Relaxed crystal structures

PaF5 (I4/m), relaxed in r2SCAN+rVV10:
{"group": "I4/m", "cell": {"a": 6.327, "c": 4.507}, "sites": [["Pa", "2a", 0, 0, 0], ["F", "2b", 0, 0, 0.5], ["F", "8h", 0.1189, 0.3008, 0]]}

RbPaF6 (Cmme), relaxed in r2SCAN+rVV10:
{"group": "Cmme", "cell": {"a": 8.022, "b": 12.119, "c": 5.747}, "sites": [["Pa", "4a", 0.25, 0, 0], ["Rb", "4g", 0, 0.25, 0.4456], ["F", "8m", 0, 0.0662, 0.1583], ["F", "16o", 0.3062, 0.1229, 0.2453]]}

K2PaF7 (C2/c), relaxed in r2SCAN+rVV10:
{"group": "C2/c", "cell": {"a": 13.596, "b": 6.646, "c": 8.097, "beta": 125.73}, "sites": [["Pa", "4e", 0, 0.0227, 0.25], ["K", "8f", 0.175, 0.4933, 0.7443], ["F", "4e", 0, 0.3533, 0.25], ["F", "8f", 0.0775, 0.1366, 0.5702], ["F", "8f", 0.1802, 0.1164, 0.3571], ["F", "8f", 0.1156, 0.7734, 0.438]]}

Na2PaF7 (C2/c), relaxed in r2SCAN+rVV10:
{"group": "C2/c", "cell": {"a": 12.526, "b": 6.155, "c": 8.031, "beta": 122.73}, "sites": [["Pa", "4e", 0, 0.0539, 0.25], ["Na", "8f", 0.1864, 0.4594, 0.7882], ["F", "4e", 0, 0.4076, 0.25], ["F", "8f", 0.0785, 0.1581, 0.5651], ["F", "8f", 0.1849, 0.1602, 0.3164], ["F", "8f", 0.1284, 0.7979, 0.4302]]}

NaPaF6 (P42/m), relaxed in r2SCAN+rVV10:
{"group": "P4_2/m", "cell": {"a": 5.238, "c": 7.938}, "sites": [["Pa", "2e", 0, 0, 0.25], ["Na", "2b", 0.5, 0.5, 0], ["F", "4j", 0.1354, 0.2009, 0], ["F", "8k", 0.2156, 0.319, 0.3209]]}

Ag2PaF7 (C2/c), relaxed in r2SCAN+rVV10:
{"group": "C2/c", "cell": {"a": 12.617, "b": 6.533, "c": 8.055, "beta": 127.69}, "sites": [["Pa", "4e", 0, 0.0167, 0.25], ["Ag", "8f", 0.1542, 0.4996, 0.7078], ["F", "4e", 0, 0.3644, 0.25], ["F", "8f", 0.0834, 0.1437, 0.572], ["F", "8f", 0.1961, 0.1138, 0.3589], ["F", "8f", 0.1237, 0.7646, 0.4457]]}

ScPaF8 (P4/mcc), relaxed in r2SCAN+rVV10:
{"group": "P4/mcc", "cell": {"a": 4.921, "c": 9.825}, "sites": [["Pa", "2b", 0, 0, 0], ["Sc", "2c", 0.5, 0.5, 0.25], ["F", "16n", 0.3108, 0.1939, 0.1288]]}

ScPaF8 (P422), relaxed in r2SCAN+rVV10:
{"group": "P422", "cell": {"a": 4.948, "c": 4.82}, "sites": [["Pa", "1a", 0, 0, 0], ["Sc", "1d", 0.5, 0.5, 0.5], ["F", "8p", 0.3162, 0.1914, 0.2546]]}

PaF5 (I422), relaxed in r2SCAN+rVV10:
{"group": "I422", "cell": {"a": 5.508, "c": 4.398}, "sites": [["Pa", "2a", 0, 0, 0], ["F", "2b", 0, 0, 0.5], ["F", "8j", 0.168, 0.668, 0.25]]}

PaF5 (P4/nbm), relaxed in r2SCAN+rVV10:
{"group": "P4/nbm", "origin": 1, "cell": {"a": 5.591, "c": 4.536}, "sites": [["Pa", "2a", 0, 0, 0], ["F", "2b", 0, 0, 0.5], ["F", "8m", 0.1648, 0.6648, 0.2091]]}

PaF5 (P4/n), relaxed in r2SCAN+rVV10:
{"group": "P4/n", "origin": 2, "cell": {"a": 5.65, "c": 4.592}, "sites": [["Pa", "2c", 0.25, 0.25, 0.0165], ["F", "2c", 0.25, 0.25, 0.5513], ["F", "8g", 0.0692, 0.6021, 0.7919]]}

ScPaF8 (P4/mcc), relaxed in r2SCAN:
{"group": "P4/mcc", "cell": {"a": 4.94, "c": 9.875}, "sites": [["Pa", "2b", 0, 0, 0], ["Sc", "2c", 0.5, 0.5, 0.25], ["F", "16n", 0.3083, 0.196, 0.1285]]}
